Relaxed surfaces of FeN6MnAl4 (R3m)

Miller indices refer to the conventional cell with roughly a = 3.1 Å, c = 45.7 Å. A slab's termination, or an adsorbate's site, needn't be the most stable one. Unless it was free, the lattice is the bulk crystal's, which may come from another functional.

A (0001) slab (8 Al, 2 Fe, 2 Mn and 12 N atoms), relaxed in r2SCAN with the first 8 atoms held:
24
Lattice="3.1032 0 0 0 5.3979 0 0 0 27.5164" pbc="T T F"
N 0 1.837 12.196
N 1.552 4.536 12.196
Al 1.552 0.934 12.785
Al 0 3.633 12.785
N 1.552 0.932 14.683
N 0 3.631 14.683
Al 0 1.835 15.274
Al 1.552 4.534 15.274
N 0 0.06 7.402
N 1.552 2.759 7.402
Mn 1.552 0.933 7.803
Mn 0 3.632 7.803
N 1.552 0.934 9.739
N 0 3.633 9.739
Al 0 1.837 10.296
Al 1.552 4.536 10.296
N 0 1.838 17.171
N 1.552 4.537 17.171
Al 1.552 0.937 17.776
Al 0 3.636 17.776
N 1.552 0.945 19.688
N 0 3.644 19.688
Fe 0 1.889 20.239
Fe 1.552 4.588 20.239
